Relaxed structures from a DFT study of P on Al's site at the 1/2⟨110⟩ edge dislocation in Al (Fm-3m)

They can include metastable forms and reference structures, such as a clean host or a free molecule. Learned potentials proposed many of the starting structures, and made any amorphous part.

The defect in the perfect supercell (Al287P), relaxed in PBEsol with the first 46 atoms held:
288
Lattice="22.7141 0 0 11.357 20.8642 0 0 0 9.8355" pbc="T T T"
Al 5.679 6.955 0
Al 8.518 6.955 0
Al 11.357 6.955 0
Al 19.875 13.91 0
Al 9.937 2.318 0.82
Al 18.455 9.273 0.82
Al 21.294 9.273 0.82
Al 24.134 9.273 0.82
Al 8.518 4.637 1.639
Al 11.357 4.637 1.639
Al 19.875 11.591 1.639
Al 22.714 11.591 1.639
Al 7.098 6.955 2.459
Al 9.937 6.955 2.459
Al 12.777 6.955 2.459
Al 21.294 13.91 2.459
Al 17.036 9.273 3.279
Al 19.875 9.273 3.279
Al 22.714 9.273 3.279
Al 25.553 9.273 3.279
Al 9.937 4.637 4.098
Al 18.455 11.591 4.098
Al 21.294 11.591 4.098
Al 5.679 6.955 4.918
Al 8.518 6.955 4.918
Al 11.357 6.955 4.918
Al 19.875 13.91 4.918
Al 9.937 2.318 5.737
Al 18.455 9.273 5.737
Al 21.294 9.273 5.737
Al 24.134 9.273 5.737
Al 8.518 4.637 6.557
Al 11.357 4.637 6.557
Al 19.875 11.591 6.557
Al 22.714 11.591 6.557
Al 7.098 6.955 7.377
Al 9.937 6.955 7.377
Al 12.777 6.955 7.377
Al 21.294 13.91 7.377
Al 17.036 9.273 8.196
Al 19.875 9.273 8.196
Al 22.714 9.273 8.196
Al 25.553 9.273 8.196
Al 9.937 4.637 9.016
Al 18.455 11.591 9.016
Al 21.294 11.591 9.016
Al 2.84 -0.001 0.002
Al 8.517 0 0
Al 14.198 6.955 0
Al 17.034 6.954 0
Al 19.873 6.953 0.003
Al 22.712 6.952 0.001
Al 25.553 6.954 0.001
Al 14.193 13.913 -0.001
Al 17.035 13.912 0
Al 22.714 13.91 -0.001
Al 25.555 13.91 0.001
Al 17.032 20.862 0
Al 28.392 20.86 0.002
Al 1.415 2.309 0.819
Al 4.255 2.317 0.822
Al 7.096 2.317 0.82
Al 12.776 2.317 0.82
Al 15.616 2.316 0.82
Al 18.458 2.311 0.819
Al 21.292 2.317 0.82
Al 7.098 9.275 0.818
Al 9.938 9.275 0.82
Al 12.779 9.274 0.819
Al 15.616 9.272 0.819
Al 26.974 9.273 0.82
Al 9.938 16.244 0.814
Al 12.768 16.237 0.817
Al 15.613 16.232 0.817
Al 18.454 16.229 0.82
Al 21.293 16.227 0.819
Al 24.134 16.227 0.817
Al 26.976 16.229 0.818
Al 29.817 16.233 0.816
Al 2.839 4.635 1.641
Al 5.678 4.636 1.642
Al 14.196 4.635 1.641
Al 17.037 4.635 1.64
Al 19.874 4.632 1.642
Al 22.712 4.632 1.641
Al 8.519 11.596 1.639
Al 11.356 11.596 1.641
Al 14.197 11.592 1.64
Al 17.035 11.591 1.639
Al 25.554 11.592 1.64
Al 28.393 11.593 1.639
Al 11.35 18.547 1.627
Al 14.197 18.549 1.641
Al 17.034 18.546 1.638
Al 19.874 18.547 1.64
Al 22.712 18.545 1.636
Al 25.555 18.547 1.637
Al 28.393 18.549 1.638
Al 31.241 18.545 1.623
Al 32.65 20.856 2.442
Al 1.422 -0.001 2.462
Al 4.262 0.002 2.464
Al 7.097 -0.002 2.459
Al 9.935 0 2.459
Al 12.776 0 2.458
Al 15.612 0.003 2.46
Al 4.258 6.954 2.458
Al 15.616 6.954 2.461
Al 18.455 6.953 2.461
Al 21.292 6.95 2.461
Al 24.133 6.954 2.459
Al 9.938 13.919 2.456
Al 12.777 13.915 2.457
Al 15.614 13.914 2.458
Al 18.454 13.911 2.46
Al 24.137 13.907 2.458
Al 26.974 13.909 2.458
Al 29.813 13.911 2.457
Al 29.809 20.861 2.459
Al 2.837 2.319 3.281
Al 5.677 2.32 3.281
Al 8.517 2.319 3.278
Al 11.358 2.318 3.279
Al 14.198 2.318 3.278
Al 17.037 2.316 3.28
Al 19.875 2.313 3.279
Al 22.712 2.312 3.277
Al 5.679 9.274 3.279
Al 8.518 9.276 3.278
Al 11.359 9.276 3.279
Al 14.197 9.274 3.279
Al 11.355 16.232 3.283
Al 14.192 16.229 3.275
Al 17.035 16.229 3.278
Al 19.874 16.228 3.278
Al 22.715 16.229 3.279
Al 25.554 16.229 3.277
Al 28.396 16.228 3.275
Al 31.234 16.23 3.281
Al 4.258 4.635 4.099
Al 7.099 4.638 4.099
Al 12.777 4.637 4.098
Al 15.616 4.636 4.099
Al 18.454 4.634 4.1
Al 21.293 4.633 4.099
Al 24.133 4.633 4.099
Al 7.098 11.594 4.097
Al 9.939 11.595 4.098
Al 12.777 11.594 4.096
Al 15.616 11.592 4.097
Al 24.133 11.591 4.097
Al 26.974 11.593 4.097
Al 12.768 18.547 4.097
Al 15.612 18.546 4.1
Al 18.453 18.545 4.097
Al 21.294 18.546 4.098
Al 24.135 18.548 4.1
Al 26.975 18.546 4.097
Al 29.819 18.546 4.095
Al 32.652 18.546 4.099
Al 2.835 -0.001 4.922
Al 5.677 -0.001 4.919
Al 8.517 -0.001 4.918
Al 11.358 0 4.919
Al 14.197 -0.001 4.919
Al 17.04 -0.001 4.92
Al 14.196 6.955 4.916
Al 17.035 6.955 4.917
Al 19.873 6.952 4.917
Al 22.714 6.952 4.918
Al 25.553 6.953 4.917
Al 8.52 13.915 4.92
Al 11.357 13.914 4.917
Al 14.196 13.911 4.915
Al 17.034 13.91 4.919
Al 22.715 13.909 4.919
Al 25.555 13.909 4.915
Al 28.394 13.909 4.915
Al 11.354 20.861 4.915
Al 31.235 20.859 4.913
Al 1.418 2.316 5.739
Al 4.257 2.318 5.738
Al 7.095 2.321 5.738
Al 12.778 2.317 5.737
Al 15.617 2.314 5.738
Al 18.455 2.313 5.738
Al 21.294 2.308 5.741
Al 7.098 9.275 5.737
Al 9.94 9.277 5.735
Al 12.777 9.275 5.736
Al 15.616 9.273 5.735
Al 26.974 9.274 5.738
Al 9.939 16.233 5.75
Al 12.78 16.231 5.736
Al 15.619 16.225 5.736
Al 18.456 16.228 5.739
Al 21.297 16.228 5.737
Al 24.134 16.23 5.737
Al 26.972 16.227 5.734
Al 29.812 16.231 5.737
Al 2.839 4.636 6.557
Al 5.678 4.636 6.556
Al 14.197 4.637 6.557
Al 17.035 4.636 6.556
Al 19.876 4.632 6.556
Al 22.713 4.632 6.557
Al 8.521 11.595 6.556
Al 11.358 11.595 6.554
Al 14.196 11.593 6.556
Al 17.036 11.593 6.556
Al 25.554 11.592 6.554
Al 28.393 11.593 6.555
Al 11.349 18.544 6.572
Al 14.196 18.544 6.558
Al 17.034 18.545 6.561
Al 19.877 18.547 6.56
Al 22.715 18.545 6.556
Al 25.554 18.546 6.558
Al 28.394 18.543 6.557
Al 31.238 18.547 6.563
Al 4.255 0 7.379
Al 7.097 0.001 7.379
Al 9.938 0 7.377
Al 12.777 -0.001 7.377
Al 4.258 6.955 7.377
Al 15.616 6.956 7.377
Al 18.453 6.953 7.377
Al 21.294 6.953 7.376
Al 24.134 6.953 7.378
Al 9.941 13.912 7.377
Al 12.775 13.916 7.377
Al 15.615 13.912 7.376
Al 18.455 13.911 7.377
Al 24.135 13.911 7.377
Al 26.976 13.911 7.375
Al 29.815 13.915 7.376
Al 32.65 20.849 7.386
Al 12.769 20.857 7.381
Al 26.976 20.86 7.379
Al 29.819 20.856 7.378
Al 2.837 2.313 8.197
Al 5.676 2.318 8.195
Al 8.517 2.317 8.197
Al 11.356 2.318 8.198
Al 14.196 2.316 8.196
Al 17.039 2.315 8.197
Al 19.874 2.318 8.199
Al 22.712 2.318 8.199
Al 5.679 9.274 8.195
Al 8.52 9.276 8.196
Al 11.359 9.275 8.194
Al 14.199 9.274 8.196
Al 11.35 16.245 8.2
Al 14.197 16.232 8.195
Al 17.034 16.231 8.2
Al 19.876 16.228 8.198
Al 22.714 16.227 8.196
Al 25.556 16.229 8.196
Al 28.394 16.23 8.195
Al 31.236 16.238 8.199
Al 4.257 4.635 9.017
Al 7.098 4.636 9.017
Al 12.777 4.636 9.015
Al 15.617 4.635 9.016
Al 18.454 4.634 9.017
Al 21.294 4.64 9.016
Al 24.131 4.633 9.02
Al 7.101 11.594 9.013
Al 9.938 11.589 9.016
Al 12.778 11.594 9.015
Al 15.615 11.593 9.016
Al 24.134 11.592 9.015
Al 26.975 11.593 9.015
Al 12.755 18.549 9.017
Al 15.604 18.547 9.018
Al 18.452 18.546 9.017
Al 21.294 18.546 9.016
Al 24.136 18.547 9.015
Al 26.981 18.546 9.013
Al 29.828 18.546 9.018
P 32.616 18.516 8.987
Al 11.355 -0.001 9.834
Al 14.198 -0.002 9.833
Al 8.521 13.912 9.833
Al 11.357 13.912 9.832
Al 28.394 13.914 9.834
Al 11.35 20.848 9.83
Al 31.24 20.846 9.828
